Relaxed structures: Pnma NdGaO3(001) on R-3m Sr3V2O8(01-12)

1 cell of NdGaO3(001) on 1 of Sr3V2O8(01-12), with [100] along [2-1-10]; the film is strained by +1.4% and −3.4% in the plane and +0.9% along its normal. The learned potential PET-MAD placed the film on the substrate, for up to three pairs of terminations. DFT then relaxed up to 6 Å on each side of the interface, with the rest of the substrate held and the rest of the film rigid, and the same atoms of each slab alone.

The interface (14 Ga, 14 Nd, 82 O, 15 Sr and 10 V atoms), relaxed in r2SCAN+rVV10:
135
Lattice="5.5787 0 0 0 7.4446 0 0 0 56" pbc="T T F"
O 2.36 3.59 7.256
Sr 0.087 2.87 7.902
O 2.171 6.241 8.025
V 2.671 4.713 8.482
O 4.346 4.606 9.03
O 4.302 1.287 9.295
O 1.396 1.446 9.415
Sr 0.252 6.611 9.608
O 1.559 4.33 9.773
V 2.868 1.159 10.229
O 2.737 7.092 11.008
Sr 0.032 2.867 11.252
O 2.99 2.358 11.452
O 5.512 5.378 11.793
Sr 2.805 4.876 12.039
O 0.037 0.682 12.267
V 0 6.603 12.993
O 1.395 3.368 13.651
O 4.183 3.368 13.651
Sr 2.789 1.174 13.812
O 1.395 6.424 13.972
O 4.183 6.424 13.972
V 0 3.189 14.631
O 0 1.658 15.366
Sr 2.789 4.953 15.571
O 0 4.414 15.831
O 2.789 0.024 16.149
Sr 0 6.93 16.409
O 2.789 2.78 16.614
V 2.789 1.248 17.349
O 1.394 5.458 18.007
O 4.185 5.458 18.007
Sr 0 3.264 18.168
O 1.394 1.07 18.328
O 4.185 1.07 18.328
V 2.789 5.28 18.987
O 2.789 3.748 19.722
Sr 0 7.043 19.927
O 2.789 6.504 20.186
O 0 2.114 20.505
Sr 2.789 1.576 20.764
O 0 4.87 20.969
V 0 3.339 21.704
O 1.395 0.104 22.363
O 4.183 0.104 22.363
Sr 2.789 5.354 22.523
O 1.395 3.16 22.684
O 4.183 3.16 22.684
V 0 7.37 23.342
O 0.037 5.843 24.062
Sr 2.783 1.663 24.294
O 5.573 1.145 24.551
O 2.74 4.167 24.869
Sr 0.038 3.674 25.107
O 2.982 6.908 25.291
V 2.834 5.396 26.066
O 1.508 1.937 26.759
Sr 5.44 7.356 26.774
O 4.249 2.296 26.85
O 4.273 5.126 26.927
O 1.385 5.298 26.974
V 2.881 1.857 27.774
O 3.233 0.267 28.297
Sr 0.168 3.764 28.506
O 2.52 2.88 29.114
O 4.944 2.079 30.141
O 4.837 5.453 30.127
O 1.196 0.019 30.578
Nd 3.67 0.066 30.62
Ga 0.856 1.824 31.234
Nd 3.539 3.763 31.193
Ga 0.786 5.737 31.256
O 1.164 3.826 31.416
O 2.639 1.638 32.204
O 2.666 5.938 32.231
O 5.512 1.653 32.863
O 5.499 5.933 32.885
O 3.948 3.776 33.48
Nd 1.338 0.068 33.894
Ga 3.854 1.897 33.873
Ga 3.834 5.675 33.858
Nd 0.793 3.792 33.966
O 3.699 0.07 34.361
O 2.244 2.224 35.038
O 2.244 5.352 35.044
O 5.025 2.221 35.482
O 5.021 5.351 35.479
O 0.945 0.065 36.235
Ga 1.054 1.925 36.637
Nd 3.607 3.786 36.595
Ga 1.054 5.648 36.636
Nd 4.081 0.064 36.678
O 1.165 3.787 37.038
O 2.672 1.696 37.791
O 2.672 5.877 37.79
O 5.461 1.695 38.217
O 5.462 5.877 38.217
O 3.954 3.786 38.969
Nd 1.292 0.064 39.329
Ga 3.844 1.925 39.371
Nd 0.817 3.786 39.413
Ga 3.843 5.647 39.371
O 3.734 0.064 39.772
O 2.227 2.155 40.525
O 2.226 5.418 40.526
O 5.015 2.156 40.952
O 5.016 5.417 40.95
O 0.945 0.065 41.704
Nd 4.081 0.064 42.147
Ga 1.054 1.925 42.106
Nd 3.607 3.786 42.064
Ga 1.054 5.648 42.105
O 1.165 3.787 42.507
O 2.672 1.696 43.26
O 2.672 5.877 43.26
O 5.455 1.638 43.683
O 5.457 5.934 43.684
O 4.004 3.788 44.545
Ga 3.88 1.915 44.855
Nd 0.923 3.788 44.898
Ga 3.88 5.66 44.855
Nd 1.153 0.066 45.004
O 3.713 0.065 45.25
O 2.337 2.183 46.057
O 2.337 5.386 46.059
O 5.234 2.033 46.416
O 5.237 5.541 46.417
O 0.942 0.066 47.694
Nd 3.986 0.067 47.682
Ga 1.346 1.996 47.691
Nd 3.936 3.789 47.675
Ga 1.346 5.58 47.691
O 0.793 3.787 48.129
O 2.971 1.898 48.661
O 2.971 5.676 48.662

The strained slab of Pnma NdGaO3(001) alone (14 Ga, 14 Nd and 42 O atoms), relaxed in r2SCAN+rVV10:
70
Lattice="5.5787 0 0 0 7.4446 0 0 0 32" pbc="T T F"
O 4.677 1.988 6.84
O 4.677 5.612 6.84
O 1.334 0.078 7.281
Nd 3.6 3.8 7.744
Nd 3.727 0.078 7.766
Ga 0.732 1.854 7.773
O 1.155 3.8 7.83
Ga 0.732 5.746 7.772
O 2.459 1.781 9.012
O 2.459 5.819 9.012
O 5.37 1.585 9.407
O 5.37 6.015 9.407
O 4.03 3.8 10.05
Nd 1.236 0.078 10.522
Ga 3.802 1.949 10.539
Nd 0.879 3.8 10.455
Ga 3.802 5.651 10.538
O 3.632 0.078 10.96
O 2.231 2.281 11.705
O 2.232 5.319 11.705
O 5.019 2.216 12.09
O 5.019 5.384 12.09
O 0.932 0.078 12.873
Nd 3.594 3.8 13.233
Nd 4.068 0.077 13.316
Ga 1.042 1.939 13.275
Ga 1.042 5.662 13.274
O 1.152 3.8 13.676
O 2.659 1.709 14.429
O 2.66 5.891 14.429
O 5.448 1.709 14.855
O 5.449 5.891 14.855
O 3.941 3.8 15.608
Nd 1.279 0.077 15.967
Ga 3.831 1.939 16.009
Ga 3.83 5.661 16.009
Nd 0.805 3.8 16.051
O 3.721 0.077 16.411
O 2.214 2.169 17.163
O 2.213 5.431 17.164
O 5.002 2.169 17.59
O 5.004 5.431 17.588
O 0.932 0.078 18.342
Ga 1.042 1.939 18.744
Nd 3.594 3.8 18.702
Ga 1.042 5.662 18.743
Nd 4.068 0.077 18.786
O 1.152 3.8 19.145
O 2.659 1.709 19.898
O 2.66 5.891 19.898
O 5.442 1.652 20.321
O 5.444 5.947 20.322
O 3.991 3.801 21.183
Ga 3.867 1.929 21.493
Nd 0.91 3.801 21.536
Ga 3.867 5.673 21.493
Nd 1.14 0.079 21.642
O 3.701 0.079 21.889
O 2.324 2.196 22.695
O 2.324 5.4 22.697
O 5.221 2.046 23.054
O 5.224 5.554 23.056
O 0.929 0.08 24.332
Nd 3.973 0.08 24.32
Ga 1.334 2.01 24.329
Nd 3.923 3.803 24.313
Ga 1.333 5.594 24.329
O 0.78 3.801 24.767
O 2.958 1.911 25.299
O 2.958 5.689 25.3

The interface (14 Ga, 14 Nd, 82 O, 15 Sr and 10 V atoms), relaxed in r2SCAN+rVV10:
135
Lattice="5.5787 0 0 0 7.4446 0 0 0 56" pbc="T T F"
O 2.36 3.59 7.19
Sr 0.087 2.87 7.836
O 2.171 6.241 7.959
V 2.671 4.713 8.416
O 4.346 4.606 8.964
O 4.302 1.287 9.23
O 1.396 1.446 9.349
Sr 0.252 6.611 9.542
O 1.559 4.33 9.707
V 2.868 1.159 10.164
O 2.737 7.092 10.942
Sr 0.032 2.867 11.186
O 2.99 2.358 11.386
O 5.512 5.378 11.727
Sr 2.805 4.876 11.973
O 0.037 0.682 12.202
V 0 6.603 12.927
O 1.395 3.368 13.586
O 4.183 3.368 13.586
Sr 2.789 1.174 13.746
O 1.395 6.424 13.907
O 4.183 6.424 13.907
V 0 3.189 14.565
O 0 1.658 15.3
Sr 2.789 4.953 15.505
O 0 4.414 15.765
O 2.789 0.024 16.083
Sr 0 6.93 16.343
O 2.789 2.78 16.548
V 2.789 1.248 17.283
O 1.394 5.458 17.941
O 4.185 5.458 17.941
Sr 0 3.264 18.102
O 1.394 1.07 18.262
O 4.185 1.07 18.262
V 2.789 5.28 18.921
O 2.789 3.748 19.656
Sr 0 7.043 19.861
O 2.789 6.504 20.121
O 0 2.114 20.439
Sr 2.789 1.576 20.698
O 0 4.87 20.904
V 0 3.339 21.639
O 1.395 0.104 22.297
O 4.183 0.104 22.297
Sr 2.789 5.354 22.458
O 1.395 3.16 22.618
O 4.183 3.16 22.618
V 0 7.37 23.277
O 0.042 5.842 23.993
Sr 2.785 1.664 24.225
O 5.576 1.145 24.486
O 2.747 4.168 24.802
Sr 0.043 3.675 25.039
O 2.989 6.91 25.216
V 2.843 5.401 25.995
O 1.522 1.942 26.689
Sr 5.451 7.363 26.712
O 4.262 2.307 26.787
O 4.283 5.133 26.856
O 1.397 5.309 26.908
V 2.894 1.863 27.707
O 3.251 0.273 28.226
Sr 0.185 3.779 28.437
O 2.529 2.878 29.052
O 4.961 2.104 30.071
O 4.855 5.48 30.051
O 1.217 0.047 30.506
Nd 3.689 0.093 30.551
Nd 3.558 3.79 31.121
Ga 0.877 1.853 31.16
Ga 0.803 5.765 31.18
O 1.183 3.856 31.34
O 2.658 1.668 32.133
O 2.686 5.967 32.159
O 5.534 1.686 32.79
O 5.519 5.966 32.809
O 3.97 3.808 33.405
Nd 1.36 0.1 33.819
Ga 3.877 1.929 33.801
Ga 3.857 5.706 33.785
Nd 0.816 3.824 33.892
O 3.722 0.101 34.287
O 2.267 2.257 34.965
O 2.268 5.383 34.97
O 5.049 2.254 35.408
O 5.045 5.383 35.404
O 0.968 0.097 36.161
Nd 3.631 3.819 36.521
Nd 4.104 0.097 36.605
Ga 1.078 1.958 36.563
Ga 1.078 5.681 36.562
O 1.188 3.82 36.964
O 2.695 1.729 37.717
O 2.696 5.91 37.717
O 5.484 1.728 38.143
O 5.485 5.91 38.143
O 3.977 3.819 38.896
Nd 1.315 0.097 39.256
Ga 3.867 1.958 39.297
Nd 0.841 3.819 39.339
Ga 3.867 5.68 39.297
O 3.757 0.097 39.699
O 2.25 2.188 40.451
O 2.249 5.451 40.452
O 5.039 2.188 40.879
O 5.04 5.45 40.876
O 0.968 0.097 41.63
Ga 1.078 1.958 42.032
Nd 3.631 3.819 41.99
Ga 1.078 5.681 42.031
Nd 4.104 0.097 42.074
O 1.188 3.82 42.433
O 2.695 1.729 43.186
O 2.696 5.91 43.186
O 5.459 1.683 43.55
O 5.523 5.951 43.684
O 4.03 3.855 44.463
Ga 3.842 5.688 44.722
Ga 3.912 1.955 44.783
Nd 1.183 0.192 44.948
Nd 0.993 3.794 44.858
O 3.861 0.052 45.162
O 2.297 5.486 45.991
O 5.344 2.137 46.117
O 2.521 2.163 46.069
O 5.169 5.473 46.765
O 1.182 0.175 47.569
Nd 3.758 7.443 47.6
Nd 3.671 3.713 47.667
Ga 1.245 5.566 47.663
Ga 0.617 1.936 47.796
O 1.266 3.617 48.081
O 4.582 1.83 48.743
O 2.8 5.686 48.687

The strained slab of Pnma NdGaO3(001) alone (14 Ga, 14 Nd and 42 O atoms), relaxed in r2SCAN+rVV10:
70
Lattice="5.5787 0 0 0 7.4446 0 0 0 32" pbc="T T F"
O 3.194 2.146 6.683
O 4.982 5.72 6.679
O 0.896 0.351 7.247
Ga 1.562 2.017 7.587
Nd 4.118 0.252 7.687
Ga 0.947 5.863 7.698
Nd 4.023 3.989 7.753
O 0.957 3.772 7.882
O 2.639 5.945 8.537
O 5.207 1.702 9.252
O 2.368 1.757 9.265
O 5.491 5.955 9.383
O 3.95 3.894 10.096
Nd 0.919 3.732 10.414
Nd 1.188 0.144 10.497
Ga 3.818 1.984 10.528
Ga 3.891 5.7 10.587
O 3.669 0.08 10.945
O 2.2 5.392 11.593
O 2.326 2.323 11.785
O 5.114 2.251 12.021
O 5.024 5.447 12.138
O 0.971 0.123 12.863
Nd 3.634 3.845 13.223
Nd 4.107 0.123 13.306
Ga 1.081 1.984 13.265
Ga 1.081 5.707 13.264
O 1.191 3.846 13.666
O 2.698 1.755 14.419
O 2.699 5.936 14.419
O 5.487 1.754 14.845
O 5.488 5.936 14.845
O 3.98 3.845 15.598
Nd 1.318 0.123 15.958
Ga 3.87 1.984 15.999
Nd 0.844 3.845 16.041
Ga 3.87 5.706 15.999
O 3.76 0.123 16.401
O 2.253 2.214 17.153
O 2.252 5.477 17.154
O 5.042 2.215 17.581
O 5.043 5.476 17.578
O 0.971 0.123 18.332
Ga 1.081 1.984 18.735
Nd 3.634 3.845 18.692
Ga 1.081 5.707 18.733
Nd 4.107 0.123 18.776
O 1.191 3.846 19.135
O 2.698 1.755 19.888
O 2.699 5.936 19.888
O 5.462 1.709 20.252
O 5.526 5.977 20.386
O 4.033 3.881 21.165
Ga 3.845 5.715 21.424
Ga 3.915 1.981 21.485
Nd 1.186 0.218 21.65
Nd 0.996 3.82 21.56
O 3.864 0.078 21.864
O 2.3 5.513 22.693
O 2.524 2.189 22.771
O 5.347 2.163 22.819
O 5.172 5.499 23.467
Nd 3.761 0.024 24.302
O 1.185 0.202 24.271
Nd 3.674 3.739 24.369
Ga 1.248 5.592 24.365
Ga 0.62 1.962 24.498
O 1.269 3.643 24.783
O 4.585 1.856 25.445
O 2.803 5.712 25.389
